Relaxed structures from a DFT study of RuO(acac) adsorbed on Ru(10-15)

They can include metastable forms and reference structures, such as a clean host or a free molecule. Learned potentials proposed many of the starting structures, and made any amorphous part.

A slab (C5H7O3Ru81), relaxed in rev-vdW-DF2 with the first 40 atoms held:
96
Lattice="12.5651 0 0 -1.1695 10.7792 0 0 0 25" pbc="T T F"
Ru 6.883 0.747 6
Ru 6.591 3.442 6
Ru 6.299 6.136 6
Ru 6.006 8.831 6
Ru 0.308 0.034 6.134
Ru 0.016 2.728 6.134
Ru -0.276 5.423 6.134
Ru -0.569 8.118 6.134
Ru 4.544 1.856 6.803
Ru 4.252 4.551 6.803
Ru 3.96 7.246 6.803
Ru 3.667 9.941 6.803
Ru 10.535 1.143 6.937
Ru 10.242 3.838 6.937
Ru 9.95 6.533 6.937
Ru 9.657 9.227 6.937
Ru 2.498 0.271 7.607
Ru 2.205 2.966 7.607
Ru 1.913 5.661 7.607
Ru 1.621 8.355 7.607
Ru 8.196 2.252 7.741
Ru 7.903 4.947 7.741
Ru 7.611 7.642 7.741
Ru 7.318 10.337 7.741
Ru 0.159 1.381 8.411
Ru -0.134 4.075 8.411
Ru -0.426 6.77 8.411
Ru -0.718 9.465 8.411
Ru 6.149 0.667 8.544
Ru 5.857 3.362 8.544
Ru 5.564 6.057 8.544
Ru 5.272 8.752 8.544
Ru 10.385 2.49 9.214
Ru 10.092 5.185 9.214
Ru 9.8 7.88 9.214
Ru 9.508 10.574 9.214
Ru 3.81 1.777 9.348
Ru 3.518 4.471 9.348
Ru 3.225 7.166 9.348
Ru 2.933 9.861 9.348
Ru 8.348 0.904 10.01
Ru 8.053 3.598 10.019
Ru 7.766 6.299 10.009
Ru 7.476 8.989 10.014
Ru 1.758 0.196 10.11
Ru 1.467 2.883 10.12
Ru 1.171 5.593 10.093
Ru 0.892 8.274 10.118
Ru 5.992 2.01 10.821
Ru 5.698 4.712 10.819
Ru 5.425 7.403 10.79
Ru 5.132 10.105 10.792
Ru 11.98 1.295 10.938
Ru 11.682 3.99 10.936
Ru 11.093 9.379 10.938
Ru 11.39 6.681 10.951
Ru 3.927 0.42 11.642
Ru 3.681 3.115 11.567
Ru 3.346 5.823 11.641
Ru 3.052 8.511 11.645
Ru 9.625 2.401 11.732
Ru 9.334 5.099 11.731
Ru 9.057 7.79 11.742
Ru 8.755 10.491 11.744
Ru 1.286 4.277 12.329
Ru 1.021 6.94 12.315
Ru 0.704 9.624 12.323
Ru 1.577 1.484 12.431
Ru 7.558 0.82 12.481
Ru 7.308 3.516 12.464
Ru 6.969 6.209 12.479
Ru 6.667 8.907 12.476
Ru 11.869 2.667 13.128
Ru 11.335 8.057 13.085
Ru 11.013 10.694 13.087
Ru 11.657 5.345 13.167
Ru 4.74 7.323 13.22
Ru 4.441 10.041 13.22
Ru 5.258 1.874 13.307
Ru 4.97 4.711 13.299
Ru 2.716 3.058 13.991
O 4.615 3.254 14.586
H 8.989 3.849 14.918
O 11.442 2.886 15.034
C 11.101 4.173 15.161
H 2.659 6.236 15.153
O 1.521 3.861 15.445
C -0.472 5.196 15.379
C 0.95 5.007 15.523
H 9.4 5.481 15.522
C 9.672 4.418 15.567
H 11.717 6.146 15.771
H 1.264 7.139 15.829
C 1.812 6.189 15.861
H 9.537 4.054 16.601
H 2.239 6.039 16.866

A slab (C5H7O3Ru81), relaxed in rev-vdW-DF2 with the first 40 atoms held:
96
Lattice="12.5651 0 0 -1.1695 10.7792 0 0 0 25" pbc="T T F"
Ru 6.883 0.747 6
Ru 6.591 3.442 6
Ru 6.299 6.136 6
Ru 6.006 8.831 6
Ru 0.308 0.034 6.134
Ru 0.016 2.728 6.134
Ru -0.276 5.423 6.134
Ru -0.569 8.118 6.134
Ru 4.544 1.856 6.803
Ru 4.252 4.551 6.803
Ru 3.96 7.246 6.803
Ru 3.667 9.941 6.803
Ru 10.535 1.143 6.937
Ru 10.242 3.838 6.937
Ru 9.95 6.533 6.937
Ru 9.657 9.227 6.937
Ru 2.498 0.271 7.607
Ru 2.205 2.966 7.607
Ru 1.913 5.661 7.607
Ru 1.621 8.355 7.607
Ru 8.196 2.252 7.741
Ru 7.903 4.947 7.741
Ru 7.611 7.642 7.741
Ru 7.318 10.337 7.741
Ru 0.159 1.381 8.411
Ru -0.134 4.075 8.411
Ru -0.426 6.77 8.411
Ru -0.718 9.465 8.411
Ru 6.149 0.667 8.544
Ru 5.857 3.362 8.544
Ru 5.564 6.057 8.544
Ru 5.272 8.752 8.544
Ru 10.385 2.49 9.214
Ru 10.092 5.185 9.214
Ru 9.8 7.88 9.214
Ru 9.508 10.574 9.214
Ru 3.81 1.777 9.348
Ru 3.518 4.471 9.348
Ru 3.225 7.166 9.348
Ru 2.933 9.861 9.348
Ru 8.351 0.904 10.008
Ru 8.049 3.603 10.015
Ru 7.766 6.296 10.011
Ru 7.473 8.989 10.012
Ru 1.759 0.186 10.107
Ru 1.465 2.885 10.122
Ru 1.174 5.583 10.108
Ru 0.891 8.275 10.119
Ru 5.997 2.01 10.817
Ru 5.702 4.712 10.818
Ru 5.425 7.402 10.791
Ru 5.132 10.104 10.79
Ru 11.988 1.3 10.928
Ru 11.685 3.991 10.944
Ru 11.389 6.695 10.944
Ru 11.093 9.388 10.948
Ru 3.925 0.418 11.643
Ru 3.643 3.117 11.596
Ru 3.342 5.826 11.641
Ru 3.053 8.51 11.642
Ru 9.604 2.407 11.733
Ru 9.052 7.8 11.739
Ru 8.768 10.492 11.714
Ru 9.33 5.095 11.75
Ru 1.604 1.516 12.346
Ru 0.998 6.929 12.314
Ru 0.72 9.607 12.317
Ru 1.311 4.248 12.361
Ru 7.561 0.816 12.475
Ru 7.308 3.52 12.463
Ru 6.976 6.212 12.477
Ru 6.664 8.903 12.475
Ru 11.833 2.672 13.144
Ru 11.59 5.375 13.091
Ru 11.326 8.038 13.088
Ru 11.003 10.75 13.127
Ru 4.741 7.311 13.219
Ru 4.445 10.041 13.219
Ru 5.287 1.859 13.295
Ru 4.959 4.699 13.295
Ru 2.862 2.999 14.099
O 4.74 3.234 14.613
O 12.361 0.123 15.131
H 8.703 10.152 15.114
H 9.165 1.015 15.182
C 11.339 0.957 15.191
C 0.074 3.223 15.188
C 11.472 2.389 15.281
O 1.327 2.737 15.262
H 11.529 5.133 15.274
H 0.782 5.267 15.305
C 9.988 0.378 15.538
H 10.548 2.91 15.555
C -0.078 4.666 15.628
H 9.918 0.3 16.638
H -0.145 4.728 16.73

A slab (C5H7O3Ru81), relaxed in rev-vdW-DF2 with the first 40 atoms held:
96
Lattice="12.5651 0 0 -1.1695 10.7792 0 0 0 25" pbc="T T F"
Ru 6.883 0.747 6
Ru 6.591 3.442 6
Ru 6.299 6.136 6
Ru 6.006 8.831 6
Ru 0.308 0.034 6.134
Ru 0.016 2.728 6.134
Ru -0.276 5.423 6.134
Ru -0.569 8.118 6.134
Ru 4.544 1.856 6.803
Ru 4.252 4.551 6.803
Ru 3.96 7.246 6.803
Ru 3.667 9.941 6.803
Ru 10.535 1.143 6.937
Ru 10.242 3.838 6.937
Ru 9.95 6.533 6.937
Ru 9.657 9.227 6.937
Ru 2.498 0.271 7.607
Ru 2.205 2.966 7.607
Ru 1.913 5.661 7.607
Ru 1.621 8.355 7.607
Ru 8.196 2.252 7.741
Ru 7.903 4.947 7.741
Ru 7.611 7.642 7.741
Ru 7.318 10.337 7.741
Ru 0.159 1.381 8.411
Ru -0.134 4.075 8.411
Ru -0.426 6.77 8.411
Ru -0.718 9.465 8.411
Ru 6.149 0.667 8.544
Ru 5.857 3.362 8.544
Ru 5.564 6.057 8.544
Ru 5.272 8.752 8.544
Ru 10.385 2.49 9.214
Ru 10.092 5.185 9.214
Ru 9.8 7.88 9.214
Ru 9.508 10.574 9.214
Ru 3.81 1.777 9.348
Ru 3.518 4.471 9.348
Ru 3.225 7.166 9.348
Ru 2.933 9.861 9.348
Ru 8.351 0.904 10.008
Ru 8.049 3.603 10.015
Ru 7.766 6.296 10.011
Ru 7.473 8.989 10.012
Ru 1.759 0.186 10.107
Ru 1.465 2.885 10.122
Ru 1.174 5.583 10.108
Ru 0.891 8.275 10.119
Ru 5.997 2.01 10.817
Ru 5.702 4.712 10.818
Ru 5.425 7.403 10.791
Ru 5.132 10.104 10.79
Ru 11.988 1.3 10.928
Ru 11.686 3.991 10.944
Ru 11.389 6.695 10.944
Ru 11.093 9.389 10.948
Ru 3.925 0.418 11.644
Ru 3.644 3.117 11.595
Ru 3.342 5.827 11.64
Ru 3.053 8.51 11.642
Ru 9.604 2.407 11.733
Ru 9.33 5.095 11.75
Ru 9.052 7.8 11.739
Ru 8.769 10.491 11.714
Ru 1.603 1.515 12.347
Ru 0.998 6.929 12.314
Ru 0.717 9.609 12.318
Ru 1.312 4.249 12.361
Ru 7.561 0.816 12.476
Ru 7.308 3.521 12.463
Ru 6.976 6.212 12.477
Ru 6.664 8.903 12.474
Ru 11.832 2.675 13.145
Ru 11.591 5.376 13.091
Ru 11.325 8.038 13.088
Ru 11.005 10.752 13.128
Ru 4.741 7.311 13.219
Ru 4.445 10.041 13.219
Ru 5.287 1.859 13.294
Ru 4.959 4.699 13.295
Ru 2.861 2.998 14.098
O 4.738 3.233 14.613
O 12.324 0.134 15.134
H 8.653 10.205 15.085
C 11.315 0.984 15.189
H 9.142 1.079 15.177
C 0.078 3.233 15.19
C 11.467 2.413 15.284
O 1.325 2.732 15.262
H 11.553 5.155 15.277
H 0.806 5.272 15.302
C 9.954 0.423 15.525
H 10.549 2.945 15.554
C -0.057 4.679 15.629
H 9.881 0.33 16.623
H -0.12 4.741 16.732

A slab (C5H7O3Ru81), relaxed in rev-vdW-DF2 with the first 40 atoms held:
96
Lattice="12.5651 0 0 -1.1695 10.7792 0 0 0 25" pbc="T T F"
Ru 6.883 0.747 6
Ru 6.591 3.442 6
Ru 6.299 6.136 6
Ru 6.006 8.831 6
Ru 0.308 0.034 6.134
Ru 0.016 2.728 6.134
Ru -0.276 5.423 6.134
Ru -0.569 8.118 6.134
Ru 4.544 1.856 6.803
Ru 4.252 4.551 6.803
Ru 3.96 7.246 6.803
Ru 3.667 9.941 6.803
Ru 10.535 1.143 6.937
Ru 10.242 3.838 6.937
Ru 9.95 6.533 6.937
Ru 9.657 9.227 6.937
Ru 2.498 0.271 7.607
Ru 2.205 2.966 7.607
Ru 1.913 5.661 7.607
Ru 1.621 8.355 7.607
Ru 8.196 2.252 7.741
Ru 7.903 4.947 7.741
Ru 7.611 7.642 7.741
Ru 7.318 10.337 7.741
Ru 0.159 1.381 8.411
Ru -0.134 4.075 8.411
Ru -0.426 6.77 8.411
Ru -0.718 9.465 8.411
Ru 6.149 0.667 8.544
Ru 5.857 3.362 8.544
Ru 5.564 6.057 8.544
Ru 5.272 8.752 8.544
Ru 10.385 2.49 9.214
Ru 10.092 5.185 9.214
Ru 9.8 7.88 9.214
Ru 9.508 10.574 9.214
Ru 3.81 1.777 9.348
Ru 3.518 4.471 9.348
Ru 3.225 7.166 9.348
Ru 2.933 9.861 9.348
Ru 8.345 0.907 10.019
Ru 8.058 3.601 10.03
Ru 7.764 6.296 10.017
Ru 7.474 8.991 10.014
Ru 1.772 0.188 10.107
Ru 1.463 2.881 10.101
Ru 1.175 5.598 10.08
Ru 0.891 8.276 10.115
Ru 5.99 2.016 10.825
Ru 5.702 4.711 10.819
Ru 5.425 7.408 10.79
Ru 5.133 10.102 10.792
Ru 11.97 1.285 10.925
Ru 11.671 3.994 10.945
Ru 11.382 6.682 10.947
Ru 11.087 9.383 10.939
Ru 3.939 0.416 11.634
Ru 3.628 3.108 11.608
Ru 3.347 5.829 11.627
Ru 3.048 8.511 11.647
Ru 9.336 5.097 11.748
Ru 9.056 7.799 11.738
Ru 8.754 10.493 11.748
Ru 9.616 2.415 11.761
Ru 1.615 1.482 12.348
Ru 1.313 4.272 12.27
Ru 1.014 6.929 12.301
Ru 0.698 9.622 12.317
Ru 7.533 0.831 12.493
Ru 7.297 3.518 12.474
Ru 6.956 6.204 12.484
Ru 6.668 8.91 12.478
Ru 11.953 2.635 13.113
Ru 11.335 8.056 13.082
Ru 11.015 10.706 13.076
Ru 11.677 5.35 13.159
Ru 4.735 7.328 13.218
Ru 4.438 10.033 13.223
Ru 5.237 1.871 13.312
Ru 4.935 4.714 13.293
Ru 2.564 3.183 14.158
O 4.503 3.263 14.546
O 0.506 2.773 14.862
C 12.099 3.68 15.158
C -0.14 5.095 15.245
O 2.247 4.815 15.449
C 1.207 5.541 15.526
H 2.242 7.415 15.473
H 10.675 2.132 15.679
H 11.655 5.708 15.733
H 10.088 3.797 15.925
H 0.518 7.56 15.94
C 10.966 3.142 16
C 1.421 6.941 16.034
H 11.284 3.095 17.058
H 1.726 6.896 17.091
